Relaxed surfaces of HgInGaS4 (I-4)

Miller indices refer to the conventional cell with roughly a = 5.8 Å, c = 10.5 Å. A slab's termination, or an adsorbate's site, needn't be the most stable one. Unless it was free, the lattice is the bulk crystal's, which may come from another functional.

A (100) slab (4 Ga, 4 Hg, 4 In and 16 S atoms), relaxed in r2SCAN:
28
Lattice="5.7763 0 0 0 10.4323 0 0 0 25.8868" pbc="T T F"
S 3.925 1.085 7.068
S 1.52 3.869 7.158
Ga 2.887 2.555 8.352
Hg 5.617 0.797 8.66
In 0.335 4.752 9.003
S 4.165 3.729 9.951
S 1.609 1.546 10.078
S 1.363 6.689 10.075
S 4.432 8.978 10.089
In 2.896 10.314 11.435
Ga 5.743 7.833 11.509
Hg 2.907 5.31 11.619
S 4.204 1.463 12.877
S 1.444 8.931 12.878
S 1.444 3.715 13.008
S 4.461 6.679 13.01
Hg 5.758 0.094 14.268
Ga 2.922 2.617 14.378
In 5.769 5.098 14.452
S 1.525 1.473 15.812
S 4.232 3.762 15.797
S 1.279 6.763 15.808
S 4.499 8.945 15.936
In 2.554 9.968 16.883
Hg 3.047 6.013 17.227
Ga 0.001 7.771 17.535
S 1.368 9.085 18.729
S 4.739 6.301 18.819

A (121) slab (5 Ga, 5 Hg, 5 In and 20 S atoms), relaxed in r2SCAN with the first 12 atoms held:
35
Lattice="6.6251 0 0 0.9295 10.4766 0 0 0 26.5393" pbc="T T F"
S 2.391 2.172 11.539
In 6.625 1.592 11.847
S 1.318 6.169 12.185
Ga 5.831 5.35 12.474
S 7.493 9.81 12.866
Hg 5.036 9.108 13.1
S 5.496 3.249 13.305
S 4.909 6.726 14.046
In 2.518 6.146 14.354
S 2.907 0.246 14.693
Ga 1.724 9.904 14.981
S 2.457 3.887 15.373
S 3.702 7.346 7.193
S 2.536 1.007 7.864
Ga 1.846 6.507 7.967
S 1.117 4.497 8.097
Hg 1.635 10.143 8.42
S 7.227 8.069 9.036
In 4.825 7.489 9.337
S 5.527 1.506 9.692
Ga 3.388 0.822 9.905
Hg 2.367 4.268 10.16
S 4.806 5.279 10.466
S 3.881 9.22 10.865
Hg 6.618 3.126 15.514
S 1.818 7.845 16.037
S 6.513 0.767 16.6
In 4.062 0.437 16.87
In 6.588 6.657 17.221
Ga 3.169 3.966 17.506
S 5.461 4.51 17.518
S 5.396 8.638 18.274
S 3.126 1.973 18.512
Hg 3.505 7.264 18.535
S 1.902 5.564 18.771

A (211) slab (5 Ga, 5 Hg, 5 In and 20 S atoms), relaxed in r2SCAN with the first 13 atoms held:
35
Lattice="6.6251 0 0 -0.9295 10.4766 0 0 0 26.6379" pbc="T T F"
S 3.305 9.509 11.133
Ga 4.901 5.127 11.558
S 2.789 5.904 11.945
Hg 4.107 1.369 12.185
S 1.65 2.026 12.526
S 0.2 8.99 13.136
In 1.589 4.33 13.439
S 5.823 4.955 13.641
Ga 0.794 0.573 14.066
S 5.307 1.35 14.453
Hg 5.696 7.292 14.693
S 3.239 7.949 15.033
S 2.718 4.437 15.643
S 4.108 0.86 7.618
S 2.671 7.602 7.85
Hg 6.102 2.124 8.024
S 1.215 3.744 8.125
Ga 2.542 9.477 8.957
In 2.684 2.21 9.233
S 0.405 10.418 9.331
Hg 1.75 6.316 9.674
S 5.802 6.588 10.047
S 4.746 3.102 10.444
In 5.707 8.921 10.943
In 3.246 10.207 16.018
S 1.782 0.445 16.104
Ga 2.365 6.495 16.602
S 0.227 7.246 16.977
Hg 1.943 2.651 17.449
S 6.028 3.267 17.573
In 5.323 5.53 17.863
S 4.229 10.248 18.239
S 3.307 6.491 18.632
Ga 4.643 1.84 18.666
S 2.957 2.71 19.677

A (100) slab (6 Ga, 6 Hg, 6 In and 24 S atoms), relaxed in r2SCAN with the first 18 atoms held:
42
Lattice="5.7763 0 0 0 10.4323 0 0 0 31.6631" pbc="T T F"
S 4.254 1.479 12.946
S 4.411 6.695 12.94
S 1.441 8.953 12.865
S 1.447 3.737 13.022
Hg 0 0 14.387
Ga 2.888 2.608 14.387
In 0 5.216 14.387
S 1.523 1.479 15.829
S 4.329 3.737 15.753
S 1.365 6.695 15.835
S 4.335 8.953 15.91
In 2.888 0 17.276
Hg 2.888 5.216 17.276
Ga 0 7.824 17.276
S 1.441 8.953 18.641
S 4.254 1.479 18.723
S 4.411 6.695 18.717
S 1.447 3.737 18.798
S 3.947 1.087 7.066
S 1.538 3.874 7.139
Ga 2.899 2.557 8.338
Hg 5.634 0.808 8.671
In 0.344 4.769 8.973
S 4.187 3.727 9.933
S 1.349 6.717 10.044
S 1.625 1.579 10.084
S 4.412 9.03 10.089
Hg 2.882 5.279 11.547
Ga 5.737 7.878 11.483
In 2.922 10.379 11.483
Hg 0.006 0.062 20.117
Ga 2.928 2.662 20.18
In 5.743 5.163 20.18
S 1.539 1.501 21.619
S 4.252 3.814 21.574
S 1.263 6.795 21.579
S 4.478 8.943 21.73
In 2.545 9.986 22.69
Hg 3.031 6.024 22.992
Ga 5.765 7.773 23.325
S 1.35 9.09 24.524
S 4.717 6.303 24.597
